Relaxed point defects in ZnMgSiO4 (I212121)

Each is one defect in a periodic cell, named by the atoms that it adds and removes. Nearby atoms may have rearranged, and its site needn't be the most stable one. Unless it was free, the lattice is the bulk crystal's, which may come from another functional.

O in place of one Mg atom (Mg7O33Si8Zn8, charge -3, atomic moments summing to 0.9 μB), relaxed in r2SCAN:
56
Lattice="0 6.8579 6.5073 0 -6.8579 6.5073 7.0862 0 6.5073" pbc="T T T"
Mg 1.724 -0.431 2.773
Si 0.02 1.786 4.136
O 1.401 -1.716 4.556
Zn 4.778 -0.04 4.943
O 1.41 1.828 5
Si 0.101 -1.706 5.542
Si 0.007 5.304 5.977
O 6.437 0.035 6.161
O 3.41 -0.355 6.424
O 0.129 -3.083 6.464
O 3.372 -3.062 6.469
O 0.124 -0.364 6.487
Mg 1.778 0.682 6.521
O 0.033 3.706 6.557
Si 3.428 -1.686 7.367
O 0.55 5.825 7.572
O 4.956 1.717 8.02
Zn 1.221 -3.484 8.105
Zn 5.984 -0.001 8.149
O 2.249 1.773 8.088
Zn 1.239 3.555 8.068
O 4.863 -1.752 8.164
O 2.093 -5.235 8.294
O 2.115 -1.654 8.352
O 2.614 4.905 8.368
Si 3.526 -5.117 9.033
Si 3.625 1.722 8.98
Mg 5.283 -2.909 9.742
O 7.085 3.1 9.673
O 3.598 0.324 9.837
O 7.053 0.41 9.787
O 3.598 -6.509 9.909
O 3.505 -3.717 9.897
Mg 5.392 4.039 9.853
Mg 1.714 -0.357 9.951
O 3.739 2.996 9.978
O 1.378 1.673 11.074
O 5.649 -4.911 11.184
O 5.774 -1.712 11.221
Zn 2.318 3.374 11.33
Zn 2.322 -3.259 11.412
Zn 4.778 0.036 11.384
O 1.329 -1.552 11.458
O 5.664 4.953 11.524
O 5.748 1.772 11.568
O 3.751 -3.076 12.796
Mg 5.477 -4.069 12.944
Mg 5.253 3.065 12.996
O 3.955 -0.367 13.082
Si 3.828 -1.797 13.817
Zn 5.814 0.061 14.397
O 4.865 1.864 14.583
O 5.224 -1.885 14.682
O 7.031 3.135 15.939
O 6.985 0.367 15.976
Si 7.037 1.769 16.833

O in place of one Zn atom (Mg8O33Si8Zn7, charge -2), loosely relaxed in r2SCAN:
56
Lattice="0 6.8579 6.5073 0 -6.8579 6.5073 7.0862 0 6.5073" pbc="T T T"
O 0.024 0.383 3.117
Mg 1.766 -0.53 3.209
O 1.362 -1.827 4.586
Zn 4.721 0.008 4.717
O 1.309 1.714 4.958
Si 0.024 -1.769 5.554
Si 0.034 5.087 5.824
O 3.434 -0.335 6.244
O 0.048 -0.389 6.345
O 3.486 -3.051 6.381
O 0.057 -3.132 6.475
Mg 1.679 0.602 6.56
O 0.13 6.484 6.664
O 0.083 3.749 6.758
Si 3.503 -1.654 7.205
O 2.155 -5.074 7.985
O 4.901 1.634 8.011
Zn 1.151 -3.362 8.07
O 4.874 -1.652 8.111
Zn 5.935 0.001 8.104
O 2.155 -1.615 8.156
O 2.202 1.635 8.206
Zn 1.256 3.376 8.255
O 2.237 5.102 8.258
Si 3.522 -5.02 8.908
Si 3.636 1.695 9.039
Mg 5.264 -2.981 9.555
O 7.042 3.096 9.621
Mg 5.483 4.348 9.716
O 3.411 -6.379 9.808
Mg 1.897 -0.607 9.805
O 3.428 -3.672 9.852
O 0.146 0.301 9.947
O 3.738 3.093 9.878
O 3.603 0.357 9.986
Si 7.045 1.736 10.545
O 5.699 -1.848 11.19
Zn 2.267 -3.466 11.343
O 1.303 -1.747 11.299
Zn 2.456 3.443 11.297
Zn 4.876 -0.065 11.548
O 1.44 1.735 11.476
O 5.704 1.73 11.472
O 5.715 -5.124 11.588
O 5.656 4.91 11.633
O 3.385 -3.187 12.842
O 3.496 -0.438 12.904
Mg 5.323 2.991 12.949
Mg 1.838 0.589 13.005
Mg 5.271 -3.843 13.13
Si 3.537 -1.836 13.759
O 4.95 -2.175 14.42
O 4.894 2.149 14.645
O 5.955 -0.356 16.058
O 7.059 3.028 16.21
Si 7.081 1.779 17.227

O in place of one Zn atom (Mg8O33Si8Zn7, charge -4), relaxed in r2SCAN:
56
Lattice="0 6.8579 6.5073 0 -6.8579 6.5073 7.0862 0 6.5073" pbc="T T T"
O 0.004 0.257 3.135
Mg 1.889 -0.397 3.171
O 1.461 -1.607 4.779
Zn 4.84 0.134 4.762
O 1.375 1.608 4.866
Si 0.069 -1.66 5.705
Si 0.019 5.084 5.65
O 3.584 -0.269 6.35
O 3.71 -2.962 6.392
O 3.372 3.371 6.379
O 0.055 -0.288 6.525
Mg 1.776 0.58 6.529
O 0.213 6.433 6.567
O 0.128 -3.012 6.65
Si 3.632 -1.618 7.289
Zn 6.036 0.021 8.033
O 2.227 -1.626 8.15
O 4.908 1.642 8.117
Zn 1.314 -3.47 8.193
O 2.173 1.641 8.179
Zn 1.038 3.319 8.211
O 2.001 -5.317 8.349
O 4.945 -1.581 8.261
O 2.175 4.978 8.294
Si 3.771 -5.174 8.65
Si 3.568 1.662 9.074
O 6.986 2.997 9.58
O 3.748 -6.515 9.696
O 3.432 -3.744 9.653
Mg 5.333 -2.976 9.719
Mg 5.326 4.068 9.714
Mg 1.783 -0.596 9.78
O 3.641 3.046 9.941
O 0.203 3.198 9.944
O 0.173 0.412 9.991
O 3.502 0.355 10.038
Si 7.067 1.642 10.5
Si 0.124 1.788 10.786
O 1.245 -1.956 11.105
Zn 2.389 -3.553 11.221
O 5.708 5.187 11.296
O 5.733 -1.793 11.368
O 5.746 1.688 11.434
Zn 2.433 3.528 11.433
O 5.793 -5.026 11.653
O 1.464 1.858 11.739
Zn 4.718 0.009 11.781
O 3.194 -0.937 12.6
Mg 2.053 0.61 13.1
Mg 5.31 2.618 13.132
O 7.019 3.751 13.12
Mg 5.365 -3.837 13.2
O 3.921 1.251 13.484
Si 3.404 -2.066 13.723
O 4.848 -2.197 14.44
O 5.349 2.286 15.06

O in place of one Zn atom (Mg8O33Si8Zn7, charge -1, atomic moments summing to 0.9 μB), loosely relaxed in r2SCAN:
56
Lattice="0 6.8579 6.5073 0 -6.8579 6.5073 7.0862 0 6.5073" pbc="T T T"
O 0.033 0.355 3.122
Mg 1.765 -0.578 3.238
O 1.381 -1.812 4.68
Zn 4.645 0.073 4.834
O 1.313 1.701 4.978
Si 0.03 -1.75 5.634
O 3.444 -0.345 6.334
O 3.639 -3.062 6.352
O 0.044 -3.145 6.511
O 0.048 -0.39 6.455
Mg 1.69 0.573 6.554
O 0.078 6.524 6.626
Si 3.552 -1.7 7.237
O 2.188 -5.09 8.02
O 4.888 1.673 8.004
Zn 1.128 -3.41 8.108
Zn 5.92 0.018 8.115
Zn 1.214 3.411 8.132
O 2.191 -1.725 8.159
O 4.901 -1.663 8.165
O 2.168 1.665 8.152
O 2.184 5.129 8.225
Si 3.527 -5.055 8.978
Si 3.588 1.689 8.996
Mg 5.263 -2.965 9.62
O 0.227 0.418 9.731
O 0.014 3.104 9.672
O 7.03 3.063 9.654
Mg 5.356 4.113 9.709
Mg 1.955 -0.676 9.763
O 3.44 -6.436 9.856
O 3.438 -3.705 9.91
O 3.593 0.339 9.924
O 3.665 3.054 9.882
Si 7.054 1.694 10.563
Si 0.031 1.875 10.695
O 5.709 -1.848 11.258
O 1.289 -1.699 11.265
Zn 2.23 -3.449 11.368
Zn 2.467 3.45 11.359
O 5.673 5.179 11.37
O 5.727 -5.115 11.5
Zn 4.826 -0.086 11.5
O 1.432 1.734 11.481
O 5.696 1.689 11.468
Si 7.064 5.164 12.243
O 3.382 -3.149 12.848
O 3.486 -0.41 12.894
Mg 1.815 0.59 13.033
Mg 5.342 2.783 13.048
Mg 5.257 -3.818 13.104
O 7.052 3.799 13.141
Si 3.518 -1.796 13.767
O 4.917 -2.117 14.473
O 4.937 2.062 14.763
O 6.209 -0.305 15.942

O in place of one Zn atom (Mg8O33Si8Zn7, charge -3, atomic moments summing to 0.9 μB), loosely relaxed in r2SCAN:
56
Lattice="0 6.8579 6.5073 0 -6.8579 6.5073 7.0862 0 6.5073" pbc="T T T"
O 0.019 0.276 3.114
Mg 1.866 -0.459 3.222
O 1.442 -1.684 4.747
Zn 4.825 0.113 4.829
O 1.365 1.623 4.872
Si 0.076 -1.685 5.701
Si 0.021 5.093 5.661
O 3.689 -3.024 6.421
O 3.545 -0.317 6.365
O 0.095 -0.315 6.509
Mg 1.773 0.603 6.534
O 0.105 -3.039 6.633
O 0.19 6.445 6.578
Si 3.612 -1.661 7.304
Zn 6.008 0.02 8.035
O 4.908 1.652 8.076
Zn 1.244 -3.439 8.18
O 2.232 -1.686 8.196
O 2.181 1.667 8.164
Zn 1.095 3.355 8.196
O 2.04 -5.235 8.299
O 4.947 -1.613 8.25
O 2.186 5.034 8.28
Si 3.714 -5.18 8.783
Si 3.58 1.677 9.043
O 6.979 3.013 9.602
Mg 5.341 -2.94 9.72
Mg 5.334 4.113 9.7
O 3.686 -6.517 9.787
O 3.523 -3.782 9.761
Mg 1.775 -0.588 9.775
O 0.121 3.143 9.861
O 3.664 3.053 9.923
O 3.516 0.349 9.985
O 0.147 0.384 9.975
Si 7.062 1.648 10.503
Si 0.105 1.763 10.761
O 1.27 -1.922 11.139
Zn 2.363 -3.538 11.241
O 5.701 5.172 11.324
O 5.74 -1.805 11.351
O 5.728 1.649 11.43
Zn 2.461 3.508 11.414
O 5.79 -5.044 11.648
Zn 4.748 -0.063 11.602
O 1.471 1.849 11.687
O 3.237 -0.785 12.639
O 3.373 -3.382 12.876
Mg 1.955 0.625 13.106
Mg 5.339 2.662 13.065
O 7.035 3.755 13.127
Mg 5.339 -3.821 13.171
Si 3.434 -1.977 13.726
O 4.104 1.168 13.675
O 4.87 -2.138 14.438
O 5.325 2.215 14.994

O in place of one Zn atom (Mg8O33Si8Zn7, charge +1, atomic moments summing to 0.9 μB), loosely relaxed in r2SCAN:
56
Lattice="0 6.8579 6.5073 0 -6.8579 6.5073 7.0862 0 6.5073" pbc="T T T"
O 0.053 0.318 3.135
Mg 1.766 -0.645 3.244
Si 0.004 1.674 4.047
O 1.368 -1.862 4.729
O 1.413 1.736 4.886
Zn 4.688 0.026 4.964
Si 0.053 -1.818 5.724
Si 0.004 5.189 5.672
O 3.625 -3.145 6.445
O 3.434 -0.411 6.387
Mg 1.853 0.735 6.504
O 0.067 -3.22 6.559
O 0.328 -0.468 6.576
O 0.025 3.809 6.557
O 0.067 6.526 6.604
Si 3.541 -1.748 7.319
O 2.258 -5.152 8.033
O 4.863 1.665 8.015
Zn 5.942 0.028 8.103
Zn 1.16 3.431 8.137
Zn 1.158 -3.453 8.168
O 4.943 -1.69 8.167
O 2.132 1.674 8.216
O 2.204 5.078 8.241
O 2.214 -1.793 8.278
Si 3.583 1.687 9.026
Si 3.509 -5.203 9.063
Mg 1.745 -0.446 9.644
O 7.007 3.035 9.649
Mg 5.338 4.096 9.714
O 3.629 -3.801 9.847
Mg 5.245 -2.681 9.804
O 3.502 -6.565 9.907
O 3.552 0.317 9.917
O 3.68 3.032 9.945
Zn 2.274 -3.34 11.243
O 1.301 -1.617 11.174
O 1.318 1.625 11.287
O 5.699 5.194 11.308
O 5.713 -1.731 11.434
Zn 2.459 3.369 11.406
O 5.65 -5.089 11.531
Zn 4.714 -0.017 11.478
O 5.787 1.622 11.548
O 3.4 -3.12 12.788
O 3.474 -0.372 12.941
Mg 1.774 0.603 12.964
Mg 5.403 2.871 12.983
Mg 5.25 -3.854 13.117
Si 3.509 -1.79 13.751
O 4.938 -2.091 14.461
O 5.075 1.676 14.72
O 5.896 0.476 14.884
O 6.889 0.539 16.013
O 6.943 3.188 16.146
Si 6.958 1.892 17.104

O in place of one Si atom (Mg8O33Si7Zn8, charge +2), loosely relaxed in r2SCAN:
56
Lattice="0 6.8579 6.5073 0 -6.8579 6.5073 7.0862 0 6.5073" pbc="T T T"
Mg 1.787 -0.421 3.431
O 1.614 1.33 4.804
O 1.341 -1.729 4.852
Zn 4.757 0.072 4.857
Si 0.017 -1.748 5.812
O 3.56 -3.075 6.429
O 3.645 -0.284 6.411
O 0.057 3.662 6.519
O 0.159 6.408 6.524
Mg 1.822 0.486 6.627
O 0.024 -0.339 6.65
O 0.017 -3.071 6.774
Si 3.628 -1.676 7.268
Zn 5.826 0.061 7.857
O 5.025 -1.713 8.147
O 2.253 -1.537 8.139
O 5.018 1.799 8.106
O 2.072 -5.138 8.166
Zn 1.35 -3.297 8.167
O 2.22 1.664 8.203
Zn 1.174 3.406 8.188
O 2.112 5.137 8.378
Si 3.541 -5.139 8.922
Si 3.647 1.725 9.037
Mg 1.765 -0.375 9.632
Mg 5.353 4.168 9.712
O 3.6 -6.497 9.834
O 3.605 -3.768 9.819
Mg 5.322 -2.8 9.769
O 0.362 -2.876 9.891
O 6.827 0.249 9.882
O 3.606 0.326 9.891
O 3.752 3.051 9.982
O 6.831 1.414 10.597
O 1.097 -2.008 10.899
Zn 2.405 3.476 11.349
Zn 2.391 -3.733 11.375
Zn 4.591 -0.268 11.427
O 1.389 1.747 11.374
O 5.584 5.093 11.425
O 5.674 -1.892 11.491
O 5.794 1.421 11.492
O 5.744 -5.1 11.559
Si 7.002 5.045 12.193
O 3.258 -0.453 12.829
O 3.372 -3.124 12.939
Mg 5.274 -3.834 13.014
Mg 1.727 0.74 13.013
Mg 5.319 2.886 13.004
Si 3.371 -1.74 13.841
O 4.821 1.651 14.412
O 4.836 -1.726 14.596
Zn 5.864 -0.008 14.635
O 6.967 3.046 16.103
O 7.014 0.336 16.208
Si 7.045 1.738 17.07

O in place of one Si atom (Mg8O33Si7Zn8, charge -2), loosely relaxed in r2SCAN:
56
Lattice="0 6.8579 6.5073 0 -6.8579 6.5073 7.0862 0 6.5073" pbc="T T T"
Mg 1.822 -0.239 3.491
Zn 4.743 0.007 4.805
O 1.943 1.331 4.845
O 1.353 -1.662 4.879
O 3.675 -3.075 6.355
O 3.681 -0.334 6.399
Mg 1.83 0.482 6.549
Si 3.635 -1.715 7.262
O 2.194 -5.195 8
Zn 1.188 -3.475 8.029
O 2.192 -1.662 7.996
O 2.134 1.752 8.041
Zn 5.794 0.087 8.18
O 4.877 1.808 8.177
Zn 1.22 3.503 8.153
O 4.934 -1.704 8.26
O 2.156 5.255 8.311
Si 3.609 -5.127 8.854
Si 3.438 1.706 9.022
O 3.74 -6.547 9.662
O 0.474 -2.974 9.714
Mg 1.51 -0.997 9.715
O 0.028 0.347 9.695
O 3.59 -3.771 9.759
Mg 5.328 -2.872 9.78
O 3.318 0.284 9.838
O 6.954 0.272 9.752
Mg 5.533 3.761 9.809
O 3.502 3.075 9.91
Si 0.023 1.716 10.592
O 6.909 1.29 10.819
Zn 1.924 -3.651 11.047
O 5.405 1.762 11.143
O 5.678 -1.702 11.33
Zn 4.547 -0.072 11.331
Zn 2.343 3.479 11.415
O 5.742 5.122 11.356
O 5.714 -5.117 11.469
O 1.454 -1.461 11.627
O 1.348 1.753 11.554
Si 7.039 -1.681 12.256
Si 7.073 5.182 12.31
O 3.466 -3.049 12.944
Mg 5.376 2.785 12.878
Mg 5.18 -3.977 13.009
O 3.62 -0.337 13.034
Mg 1.769 0.396 12.968
O 6.976 -3.084 13.101
O 7.077 3.745 13.111
O 7.066 -0.346 13.196
O 7.009 6.524 13.254
Si 3.534 -1.741 13.901
O 4.99 1.758 14.468
Zn 5.826 -0.07 14.725
O 4.925 -1.852 14.789
O 7.081 3.077 16.184

O in place of one Si atom (Mg8O33Si7Zn8, charge -4), loosely relaxed in r2SCAN:
56
Lattice="0 6.8579 6.5073 0 -6.8579 6.5073 7.0862 0 6.5073" pbc="T T T"
Mg 1.572 -0.378 3.438
Zn 0.699 2.489 4.531
Zn 4.708 0.105 4.832
O 1.745 1.051 4.804
O 1.377 -1.845 4.884
Si 0.06 5.327 5.736
Si 0.056 -1.912 5.842
O 3.486 -3.097 6.393
O 3.626 -0.363 6.387
Mg 1.815 0.382 6.547
O 0.132 3.836 6.468
O 0.063 -0.522 6.689
O 7.077 -0.234 6.734
O 0.085 -3.256 6.755
Si 3.598 -1.734 7.251
O 5.03 -1.876 7.981
O 2.183 1.595 8.029
O 4.955 1.788 8.032
Zn 1.472 3.518 7.986
O 2.241 -5.192 8.057
Zn 1.334 -3.446 8.233
O 2.267 -1.606 8.179
Zn 5.889 0.051 8.196
O 2.168 5.443 8.215
Si 3.672 -5.099 8.922
Si 3.565 1.743 8.91
O 0.084 3.086 9.539
O 0.097 0.386 9.579
O 3.381 3.22 9.614
O 3.697 -6.517 9.736
O 3.8 -3.71 9.709
O 0.199 -3.184 9.724
Mg 5.544 -2.612 9.728
Mg 1.839 -0.574 9.785
O 6.586 -0.547 9.827
Mg 5.378 3.987 9.839
O 3.608 0.397 9.852
Si 0.069 1.745 10.48
O 5.014 2.459 11.135
Zn 5.092 -0.099 11.239
Zn 2.446 3.365 11.322
O 5.811 -5.111 11.421
O 1.425 1.703 11.411
O 5.756 5.283 11.372
O 1.463 -1.208 11.533
O 5.666 -2.136 11.658
O 6.06 1.568 11.777
Mg 5.232 -3.862 12.886
O 3.748 -0.36 12.864
Mg 1.882 0.423 12.931
Mg 5.348 3.014 13.041
O 3.432 -3.094 13.208
Si 3.588 -1.64 13.884
O 4.994 1.709 14.438
Zn 5.908 0.005 14.624
O 4.954 -1.693 14.806

O in place of one Si atom (Mg8O33Si7Zn8, charge +1, atomic moments summing to 0.9 μB), loosely relaxed in r2SCAN:
56
Lattice="0 6.8579 6.5073 0 -6.8579 6.5073 7.0862 0 6.5073" pbc="T T T"
Mg 1.753 -0.32 3.486
O 1.741 1.324 4.836
O 1.337 -1.723 4.866
Zn 4.726 0.083 4.862
Si 0.019 -1.75 5.837
O 3.592 -3.087 6.414
O 3.634 -0.305 6.411
O 0.044 3.675 6.531
O 0.159 6.416 6.519
Mg 1.819 0.496 6.602
O 0.039 -0.364 6.698
O 0.023 -3.092 6.781
Si 3.645 -1.693 7.267
Zn 5.888 0.067 7.97
O 5.037 -1.714 8.146
O 4.977 1.796 8.079
O 2.099 -5.138 8.171
Zn 1.349 -3.319 8.187
O 2.277 -1.592 8.154
O 2.19 1.665 8.19
Zn 1.179 3.428 8.184
O 2.11 5.167 8.391
Si 3.579 -5.149 8.916
Si 3.62 1.717 9.022
Mg 1.754 -0.403 9.608
Mg 5.346 4.127 9.721
O 3.653 -6.539 9.77
O 3.645 -3.785 9.823
Mg 5.34 -2.784 9.771
O 6.8 0.209 9.815
O 0.348 -2.859 9.88
O 3.57 0.317 9.875
O 3.7 3.063 9.943
O 6.729 1.464 10.488
O 1.092 -2.008 10.898
Zn 2.405 3.491 11.35
Zn 2.418 -3.762 11.394
Zn 4.613 -0.241 11.419
O 5.662 1.453 11.439
O 1.383 1.762 11.402
O 5.581 5.101 11.412
O 5.669 -1.901 11.519
O 5.736 -5.093 11.562
Si 6.99 5.052 12.197
O 3.274 -0.44 12.838
Mg 5.339 2.825 12.933
Mg 5.264 -3.818 13.022
O 3.362 -3.105 12.959
Mg 1.733 0.739 13.026
Si 3.375 -1.723 13.86
O 4.856 1.663 14.402
O 4.847 -1.746 14.603
Zn 5.86 -0.014 14.657
O 6.982 3.052 16.116
O 7.023 0.343 16.226
Si 7.048 1.744 17.085

O in place of one Si atom (Mg8O33Si7Zn8, charge -1, atomic moments summing to 0.9 μB), loosely relaxed in r2SCAN:
56
Lattice="0 6.8579 6.5073 0 -6.8579 6.5073 7.0862 0 6.5073" pbc="T T T"
Mg 1.744 -0.293 3.471
O 1.341 -1.716 4.836
Zn 4.78 0.021 4.809
O 1.725 1.378 4.879
Si 0.018 5.209 5.808
O 3.658 -3.084 6.336
O 3.655 -0.326 6.365
Mg 1.812 0.452 6.636
O 0.036 3.747 6.566
Si 3.617 -1.716 7.225
O 2.139 -5.205 8.047
O 2.182 -1.624 7.973
Zn 1.191 -3.455 8.062
O 2.196 1.769 8.08
O 4.921 1.763 8.104
Zn 1.241 3.497 8.133
O 4.927 -1.766 8.214
Zn 5.772 0.027 8.157
O 2.167 5.234 8.34
Si 3.543 -5.128 8.909
Si 3.534 1.698 9.019
O 0.036 0.344 9.638
O -0.001 3.065 9.606
Mg 5.308 -2.959 9.747
O 0.502 -2.925 9.747
Mg 1.54 -0.968 9.711
O 3.618 -6.506 9.783
O 3.517 -3.771 9.821
O 3.404 0.267 9.823
Mg 5.583 3.972 9.751
O 6.811 0.25 9.886
O 3.709 3.031 9.955
Si 0.042 1.718 10.531
O 6.706 1.502 10.568
Zn 1.964 -3.531 11.148
O 5.666 -1.849 11.341
Zn 4.526 -0.253 11.324
Zn 2.4 3.466 11.344
O 5.731 -5.102 11.412
O 5.761 5.159 11.376
O 5.585 1.468 11.472
O 1.373 1.762 11.483
O 1.479 -1.406 11.628
Si 7.047 -1.743 12.24
O 3.447 -3.045 12.941
Mg 1.769 0.464 12.941
Mg 5.2 -3.965 12.965
O 3.592 -0.32 13.03
Mg 5.381 2.836 12.967
O 6.998 -3.108 13.136
O 7.069 -0.369 13.127
O 7.044 6.531 13.283
Si 3.517 -1.721 13.895
O 4.936 1.781 14.542
Zn 5.848 -0.013 14.641
O 4.922 -1.772 14.76

O in place of one Si atom (Mg8O33Si7Zn8, charge -3, atomic moments summing to 0.9 μB), loosely relaxed in r2SCAN:
56
Lattice="0 6.8579 6.5073 0 -6.8579 6.5073 7.0862 0 6.5073" pbc="T T T"
Mg 1.465 -0.279 3.454
Zn 4.73 0.035 4.812
O 1.5 1.336 4.795
O 1.328 -1.784 4.875
Si 0.014 -1.894 5.845
Si 0.075 5.273 5.763
O 3.532 -3.124 6.26
O 3.539 -0.366 6.309
Mg 1.742 0.489 6.496
O 0.112 3.848 6.576
O 0.024 -3.273 6.706
O 0.046 -0.529 6.729
O 0.041 6.627 6.678
Si 3.556 -1.761 7.144
O 4.967 -1.916 7.936
O 2.208 -5.203 8.05
O 2.166 1.648 8.031
O 4.915 1.72 7.974
O 2.248 -1.685 8.085
Zn 5.877 0.014 8.109
Zn 1.385 3.518 8.074
Zn 1.254 -3.493 8.151
O 2.173 5.362 8.277
Si 3.554 1.686 8.908
Si 3.577 -5.102 8.987
O 0.07 0.355 9.594
O 0.045 3.08 9.569
Mg 5.55 -2.56 9.707
Mg 1.713 -0.773 9.717
O 3.553 3.114 9.709
O 3.534 -6.486 9.844
O 0.422 -3.019 9.762
O 6.521 -0.556 9.774
O 3.536 0.33 9.844
Mg 5.55 3.936 9.837
O 3.589 -3.72 9.864
Si 0.043 1.722 10.489
Zn 1.823 -3.637 11.034
Zn 5.006 -0.156 11.187
O 5.406 2.361 11.184
Zn 2.387 3.421 11.232
O 5.762 -5.141 11.396
O 1.402 1.718 11.41
O 5.785 5.242 11.378
O 1.524 -1.399 11.547
O 5.628 -2.108 11.64
O 6.098 1.393 11.953
Mg 5.203 -3.895 12.858
O 3.732 -0.349 12.92
Mg 1.904 0.471 12.905
O 3.401 -3.084 13.09
Mg 5.383 3.024 13.117
Si 3.56 -1.675 13.891
Zn 5.853 -0.004 14.63
O 4.943 1.76 14.583
O 4.935 -1.745 14.812

Mg in place of one O atom (Mg9O31Si8Zn8, charge +2), loosely relaxed in r2SCAN:
56
Lattice="0 6.8579 6.5073 0 -6.8579 6.5073 7.0862 0 6.5073" pbc="T T T"
Mg 1.699 -0.55 3.241
O 1.342 -1.815 4.754
Zn 4.762 0.013 4.939
O 1.318 1.61 4.929
Si 0.106 5.2 5.685
Si 0.082 -1.886 5.795
O 3.501 -0.532 6.356
Mg 1.826 0.518 6.493
O 0.184 3.795 6.54
Mg 0.389 -5.332 6.677
O 0.077 -3.277 6.726
O 0.156 -0.524 6.671
O 0.029 6.5 6.673
Si 3.541 -1.911 7.213
O 5.01 1.611 7.833
O 4.976 -2.037 8.032
Zn 1.39 3.428 8.049
O 2.109 -5.138 8.052
O 2.278 1.608 8.087
O 2.27 -1.839 8.236
Zn 5.818 -0.232 8.194
O 2.24 5.231 8.208
Zn 1.131 -3.335 8.491
Si 3.727 1.62 8.872
Si 3.489 -5.192 9.034
O 0.024 3.022 9.539
O 0.122 0.338 9.592
Mg 1.918 -0.542 9.701
O 6.965 0.247 9.719
O 6.892 2.955 9.749
Mg 5.336 4.152 9.726
Mg 5.363 -2.907 9.771
O 3.76 0.253 9.812
O 3.766 2.989 9.774
O 3.495 -6.532 9.94
O 3.624 -3.855 9.942
Si 0.13 1.695 10.474
Si 6.94 1.588 10.672
Zn 2.468 3.539 11.054
O 1.406 -1.693 11.195
O 5.767 5.165 11.35
Zn 2.25 -3.481 11.39
O 5.722 -2.007 11.499
O 1.504 1.74 11.468
O 5.954 -5.183 11.564
Zn 4.617 -0.298 11.622
O 5.654 1.546 11.707
Mg 3.185 1.519 12.837
O 3.546 3.565 12.789
Mg 5.185 -3.811 12.891
O 3.417 -3.039 12.902
Mg 5.515 3.001 13.13
Si 3.535 -1.589 13.698
O 4.718 1.599 14.414
O 4.95 -1.687 14.579
Zn 5.982 0.008 14.584

Mg in place of one O atom (Mg9O31Si8Zn8, charge +4), loosely relaxed in r2SCAN:
56
Lattice="0 6.8579 6.5073 0 -6.8579 6.5073 7.0862 0 6.5073" pbc="T T T"
O 0.058 0.505 3.171
Mg 1.702 -0.626 3.307
O 1.416 -1.816 4.824
Zn 4.567 0.536 4.821
O 1.443 1.781 5.05
Si 0.051 5.24 5.788
Si 0.168 -1.79 5.867
O 3.561 -3.048 6.346
O 3.558 -0.258 6.301
Si 4.344 -1.628 6.508
O 0.051 3.804 6.542
Mg 1.877 0.702 6.588
O 0.083 6.59 6.7
O 0.269 -3.147 6.851
O 0.351 -0.509 6.866
Mg 2.145 -3.082 7.749
O 2.034 -5.054 7.931
O 5.095 1.783 7.934
O 5.038 -1.778 7.976
Zn 1.257 3.413 8.075
Zn 0.018 -4.617 8.231
Zn 5.933 -0.095 8.259
O 2.283 1.663 8.251
O 2.202 5.111 8.318
Si 3.397 -5.111 8.897
Si 3.772 1.715 8.966
O 3.304 -3.551 9.534
Mg 5.253 -2.812 9.759
O 3.767 0.277 9.792
Mg 5.327 4.279 9.836
O 3.321 -6.379 9.888
O 3.845 3.021 9.934
Mg 1.759 0.004 9.983
O 6.903 3.115 9.958
Si 7.083 1.725 10.828
Zn 2.412 3.389 11.149
O 1.248 -1.526 11.193
O 1.36 1.689 11.234
Zn 2.25 -3.279 11.301
O 5.659 -4.777 11.384
Zn 4.738 -0.12 11.481
O 5.799 -1.867 11.58
O 5.49 5.252 11.712
O 5.835 1.447 11.814
Mg 5.266 -3.612 12.931
O 3.408 -3.038 12.861
O 3.431 -0.342 12.903
Mg 1.778 0.645 12.882
Mg 5.443 2.739 13.174
Si 3.471 -1.698 13.81
O 4.939 -1.762 14.585
Zn 5.91 -0.002 14.557
O 4.808 1.669 14.617
O 7.002 3.154 15.98
O 6.895 0.398 16.204
Si 6.983 1.851 16.94

Mg in place of one O atom (Mg9O31Si8Zn8, charge +3, atomic moments summing to 0.4 μB), loosely relaxed in r2SCAN:
56
Lattice="0 6.8579 6.5073 0 -6.8579 6.5073 7.0862 0 6.5073" pbc="T T T"
Mg 1.65 -0.528 3.323
O 1.317 -1.81 4.797
Zn 4.747 -0.001 4.892
O 1.358 1.596 4.915
Si 0.151 5.204 5.711
Si 0.053 -1.897 5.82
O 3.511 -0.503 6.335
Mg 1.807 0.494 6.508
O 0.206 3.777 6.532
O 0.089 -0.503 6.648
Mg 0.435 -5.329 6.672
O 0.039 -3.282 6.736
O 0.115 6.489 6.723
Si 3.533 -1.883 7.187
O 5.007 1.599 7.846
O 2.089 -5.147 7.998
O 4.966 -2.028 8.025
Zn 5.819 -0.224 8.108
O 2.263 1.592 8.096
Zn 1.271 3.33 8.098
O 2.258 -1.79 8.205
Zn 1.172 -3.318 8.448
O 2.177 5.069 8.422
Si 3.714 1.64 8.864
Si 3.458 -5.215 8.984
O 0.106 0.315 9.597
Mg 1.908 -0.542 9.711
O 6.959 3 9.741
Mg 5.314 -2.944 9.761
O 3.73 0.285 9.83
O 6.857 0.26 9.806
O 3.784 2.998 9.772
Mg 5.373 4.149 9.787
O 3.475 -6.553 9.891
O 3.588 -3.88 9.906
Si 0.112 1.665 10.488
Si 6.983 1.676 10.688
Zn 2.454 3.57 11.012
Zn 5.119 -0.191 11.102
O 1.459 -1.674 11.234
Zn 2.278 -3.467 11.406
O 1.511 1.74 11.444
O 5.8 5.173 11.398
O 5.694 -2.009 11.492
O 5.955 -5.224 11.593
O 5.668 1.654 11.697
Mg 3.222 1.551 12.751
O 3.535 3.596 12.765
Mg 5.176 -3.86 12.892
O 3.421 -3.04 12.96
Mg 5.498 3.074 13.143
Si 3.46 -1.742 13.945
O 4.678 1.578 14.345
Zn 5.962 0.025 14.59
O 4.928 -1.674 14.663
O 7.037 2.987 16.064
